Relaxed structures: R-3m NaHoS2(0001) on Cmcm InPO4(010)

8 cells of NaHoS2(0001) on 3 of InPO4(010), with [1-100] along [001]; the film is strained by +1.6% and −0.4% in the plane and −0.4% along its normal. The learned potential PET-MAD placed the film on the substrate, for up to three pairs of terminations. DFT then relaxed up to 6 Å on each side of the interface, with the rest of the substrate held and the rest of the film rigid, and the same atoms of each slab alone.

The interface (24 Ho, 30 In, 24 Na, 120 O, 30 P and 48 S atoms), relaxed in r2SCAN+rVV10:
276
Lattice="0 6.7833 0 -15.9877 0 0 0 0 53.76" pbc="T T F"
O -12.587 3.789 6.541
O -7.258 3.789 6.541
O -1.929 3.789 6.541
O -12.594 6.385 6.537
O -7.265 6.385 6.537
O -1.935 6.385 6.537
P -13.099 5.087 7.171
P -7.77 5.087 7.171
P -2.44 5.087 7.171
O -14.682 5.084 7.425
O -9.353 5.084 7.425
O -4.024 5.084 7.425
In -10.933 3.429 8.079
In -5.603 3.429 8.079
In -0.274 3.429 8.079
In -10.934 6.747 8.078
In -5.604 6.747 8.078
In -0.275 6.747 8.078
O -14.786 1.693 8.232
O -9.457 1.693 8.232
O -4.128 1.693 8.232
O -12.174 1.696 8.284
O -6.845 1.696 8.284
O -1.515 1.696 8.284
O -12.29 5.09 8.541
O -6.961 5.09 8.541
O -1.632 5.09 8.541
P -13.487 1.695 9.163
P -8.157 1.695 9.163
P -2.828 1.695 9.163
O -13.44 0.417 9.964
O -8.111 0.417 9.964
O -2.782 0.417 9.964
O -13.441 2.973 9.963
O -8.111 2.973 9.963
O -2.782 2.973 9.963
O -15.951 3.777 10.119
O -10.622 3.777 10.119
O -5.292 3.777 10.119
O -15.952 6.397 10.119
O -10.623 6.397 10.119
O -5.294 6.397 10.119
P -15.981 5.087 10.881
P -10.652 5.087 10.881
P -5.323 5.087 10.881
O -14.715 5.088 11.786
O -11.931 5.088 11.786
O -9.386 5.088 11.786
O -6.602 5.088 11.786
O -4.056 5.088 11.786
O -1.273 5.088 11.786
In -13.323 0 12.021
In -7.994 0 12.021
In -2.665 0 12.021
In -13.323 3.392 12.021
In -7.994 3.392 12.021
In -2.665 3.392 12.021
O -14.715 1.696 12.256
O -11.931 1.696 12.256
O -9.386 1.696 12.256
O -6.602 1.696 12.256
O -4.056 1.696 12.256
O -1.273 1.696 12.256
P -10.658 1.696 13.165
P -5.329 1.696 13.165
P 0 1.696 13.165
O -10.658 0.405 13.952
O -5.329 0.405 13.952
O 0 0.405 13.952
O -10.658 2.986 13.952
O -5.329 2.986 13.952
O 0 2.986 13.952
O -13.323 3.797 14.062
O -7.994 3.797 14.062
O -2.665 3.797 14.062
O -13.323 6.378 14.062
O -7.994 6.378 14.062
O -2.665 6.378 14.062
P -13.323 5.088 14.849
P -7.994 5.088 14.849
P -2.665 5.088 14.849
O -14.596 5.088 15.758
O -12.05 5.088 15.758
O -9.267 5.088 15.758
O -6.721 5.088 15.758
O -3.937 5.088 15.758
O -1.392 5.088 15.758
In -10.658 0 15.993
In -5.329 0 15.993
In 0 0 15.993
In -10.658 3.392 15.993
In -5.329 3.392 15.993
In 0 3.392 15.993
O -14.596 1.696 16.228
O -12.05 1.696 16.228
O -9.267 1.696 16.228
O -6.721 1.696 16.228
O -3.937 1.696 16.228
O -1.392 1.696 16.228
P -13.323 1.696 17.137
P -7.994 1.696 17.137
P -2.665 1.696 17.137
O -13.323 0.405 17.924
O -7.994 0.405 17.924
O -2.665 0.405 17.924
O -13.323 2.986 17.924
O -7.994 2.986 17.924
O -2.665 2.986 17.924
O -10.658 3.797 18.035
O -5.329 3.797 18.035
O 0 3.797 18.035
O -10.658 6.378 18.035
O -5.329 6.378 18.035
O 0 6.378 18.035
P -10.658 5.088 18.822
P -5.329 5.088 18.822
P 0 5.088 18.822
O -14.715 5.088 19.73
O -11.931 5.088 19.73
O -9.386 5.088 19.73
O -6.602 5.088 19.73
O -4.056 5.088 19.73
O -1.273 5.088 19.73
In -13.323 0 19.965
In -7.994 0 19.965
In -2.665 0 19.965
In -13.323 3.392 19.965
In -7.994 3.392 19.965
In -2.665 3.392 19.965
O -14.715 1.696 20.2
O -11.931 1.696 20.2
O -9.386 1.696 20.2
O -6.602 1.696 20.2
O -4.056 1.696 20.2
O -1.273 1.696 20.2
P -10.657 1.759 21.097
P -5.331 1.756 21.098
P 0.001 1.756 21.095
O -10.664 3.145 21.712
O -5.351 3.131 21.736
O -0.007 3.139 21.714
O -15.95 0.552 22.007
O -10.613 0.567 22.024
O -5.309 0.561 22.023
O -13.427 3.92 22.047
O -8.092 3.908 22.049
O -2.78 3.922 22.047
O -13.266 6.484 22.04
O -7.944 6.474 22.04
O -2.613 6.485 22.039
P -13.266 5.203 22.849
P -7.93 5.193 22.85
P -2.608 5.205 22.85
O -6.575 5.138 23.646
O -1.254 5.137 23.648
In -15.72 3.525 23.709
In -10.399 3.529 23.709
In -5.039 3.531 23.722
O -11.916 5.139 23.657
O -12.018 2.219 23.947
O -1.362 2.22 23.93
O -9.163 5.25 23.864
O -14.506 5.262 23.854
O -3.839 5.268 23.862
In -10.835 0.223 24.075
In -5.519 0.225 24.071
In -0.174 0.218 24.056
O -6.689 2.313 24.139
O -3.888 1.734 24.352
O -14.548 1.753 24.387
O -9.213 1.784 24.48
P -13.069 1.83 25.077
P -2.415 1.825 25.052
P -7.75 1.807 25.205
O -12.572 0.405 25.387
O -7.243 0.36 25.382
O -1.904 0.409 25.377
O -13.126 2.856 26.144
O -2.512 2.859 26.109
O -7.847 2.679 26.412
Na -9.699 3.072 28.103
Na -6.176 3.092 28.126
Na -13.856 3.193 28.194
Na -2.009 3.2 28.209
S -15.937 4.292 29.691
S -11.891 4.292 29.712
S -4.005 4.291 29.707
S -13.939 0.937 29.756
S -9.93 0.933 29.77
S -5.969 0.934 29.775
S -1.963 0.938 29.763
S -7.952 4.306 29.774
Ho -15.943 2.019 31.214
Ho -11.938 2.026 31.218
Ho -3.962 2.025 31.222
Ho -13.932 5.446 31.162
Ho -9.949 5.449 31.203
Ho -5.952 5.449 31.203
Ho -1.964 5.447 31.162
Ho -7.951 2.022 31.268
S -13.945 3.179 32.715
S -9.956 3.175 32.748
S -5.946 3.176 32.749
S -1.954 3.181 32.715
S -15.943 6.523 32.701
S -11.955 6.537 32.722
S -7.95 6.535 32.749
S -3.945 6.534 32.722
Na -13.946 0.891 34.49
Na -9.949 0.891 34.49
Na -5.952 0.891 34.49
Na -1.955 0.891 34.49
Na -15.944 4.283 34.49
Na -11.947 4.283 34.49
Na -7.95 4.283 34.49
Na -3.954 4.283 34.49
S -15.945 2.03 36.256
S -11.948 2.03 36.256
S -7.951 2.03 36.256
S -3.954 2.03 36.256
S -13.946 5.422 36.256
S -9.949 5.422 36.256
S -5.952 5.422 36.256
S -1.955 5.422 36.256
Ho -13.946 3.152 37.752
Ho -9.949 3.152 37.752
Ho -5.952 3.152 37.752
Ho -1.955 3.152 37.752
Ho -15.944 6.544 37.752
Ho -11.947 6.544 37.752
Ho -7.95 6.544 37.752
Ho -3.954 6.544 37.752
S -13.946 0.883 39.248
S -9.949 0.883 39.248
S -5.952 0.883 39.248
S -1.955 0.883 39.248
S -15.944 4.274 39.248
S -11.947 4.274 39.248
S -7.951 4.274 39.248
S -3.954 4.274 39.248
Na -15.944 2.022 41.014
Na -11.947 2.022 41.014
Na -7.95 2.022 41.014
Na -3.954 2.022 41.014
Na -13.946 5.413 41.014
Na -9.949 5.413 41.014
Na -5.952 5.413 41.014
Na -1.955 5.413 41.014
S -13.948 3.127 42.792
S -9.951 3.127 42.792
S -5.954 3.127 42.792
S -1.957 3.127 42.792
S -15.946 6.565 42.789
S -11.949 6.565 42.789
S -7.952 6.565 42.789
S -3.955 6.565 42.789
Ho -13.949 0.853 44.328
Ho -9.952 0.853 44.328
Ho -5.955 0.853 44.328
Ho -1.958 0.853 44.328
Ho -15.948 4.289 44.273
Ho -11.951 4.289 44.273
Ho -7.954 4.289 44.273
Ho -3.957 4.289 44.273
S -15.945 2.014 45.846
S -11.948 2.014 45.846
S -7.951 2.014 45.846
S -3.954 2.014 45.846
S -13.947 5.382 45.791
S -9.95 5.382 45.791
S -5.953 5.382 45.791
S -1.956 5.382 45.791
Na -13.947 3.144 47.197
Na -9.95 3.144 47.197
Na -5.954 3.144 47.197
Na -1.957 3.144 47.197

The strained slab of R-3m NaHoS2(0001) alone (24 Ho, 24 Na and 48 S atoms), relaxed in r2SCAN+rVV10:
96
Lattice="0 6.7833 0 -15.9877 0 0 0 0 32" pbc="T T F"
Na -13.96 3.172 6.586
Na -9.962 3.171 6.586
Na -5.966 3.171 6.586
Na -1.969 3.171 6.586
S -15.958 4.31 7.933
S -11.961 4.31 7.933
S -7.964 4.31 7.933
S -3.967 4.31 7.933
S -13.959 0.931 7.99
S -9.962 0.931 7.99
S -5.966 0.931 7.99
S -1.969 0.931 7.99
Ho -13.959 5.463 9.439
Ho -9.962 5.463 9.438
Ho -5.965 5.463 9.439
Ho -1.968 5.463 9.439
Ho -15.958 2.023 9.482
Ho -11.961 2.023 9.482
Ho -7.964 2.023 9.483
Ho -3.967 2.023 9.482
S -13.96 3.188 10.957
S -9.963 3.188 10.957
S -5.966 3.188 10.957
S -1.969 3.188 10.957
S -15.958 6.537 10.955
S -11.961 6.537 10.955
S -7.964 6.537 10.955
S -3.967 6.537 10.955
Na -13.961 0.901 12.737
Na -9.964 0.901 12.737
Na -5.967 0.901 12.737
Na -1.97 0.901 12.737
Na -15.959 4.293 12.737
Na -11.962 4.293 12.737
Na -7.965 4.293 12.737
Na -3.969 4.293 12.737
S -15.96 2.04 14.502
S -11.963 2.04 14.502
S -7.966 2.04 14.502
S -3.969 2.04 14.502
S -13.961 5.431 14.502
S -9.964 5.431 14.502
S -5.967 5.431 14.502
S -1.97 5.431 14.502
Ho -13.961 3.162 15.999
Ho -9.964 3.162 15.999
Ho -5.967 3.162 15.999
Ho -1.97 3.162 15.999
Ho -15.959 6.554 15.999
Ho -11.962 6.554 15.999
Ho -7.965 6.554 15.999
Ho -3.969 6.554 15.999
S -13.961 0.893 17.495
S -9.964 0.893 17.495
S -5.967 0.893 17.495
S -1.97 0.893 17.495
S -15.959 4.284 17.495
S -11.963 4.284 17.495
S -7.966 4.284 17.495
S -3.969 4.284 17.495
Na -15.959 2.032 19.261
Na -11.962 2.032 19.261
Na -7.965 2.032 19.261
Na -3.969 2.032 19.261
Na -13.961 5.423 19.261
Na -9.964 5.423 19.261
Na -5.967 5.423 19.261
Na -1.97 5.423 19.261
S -13.963 3.137 21.038
S -9.966 3.137 21.038
S -5.969 3.137 21.038
S -1.972 3.137 21.038
S -15.961 6.575 21.036
S -11.964 6.575 21.036
S -7.967 6.575 21.036
S -3.97 6.575 21.036
Ho -15.963 4.299 22.52
Ho -11.966 4.299 22.52
Ho -7.969 4.299 22.52
Ho -3.972 4.299 22.52
Ho -13.964 0.863 22.575
Ho -9.967 0.863 22.575
Ho -5.97 0.863 22.575
Ho -1.973 0.863 22.575
S -13.962 5.392 24.037
S -9.965 5.392 24.037
S -5.968 5.392 24.037
S -1.971 5.392 24.037
S -15.96 2.024 24.093
S -11.963 2.024 24.093
S -7.966 2.024 24.093
S -3.969 2.024 24.093
Na -13.962 3.154 25.444
Na -9.966 3.154 25.444
Na -5.969 3.154 25.444
Na -1.972 3.154 25.444
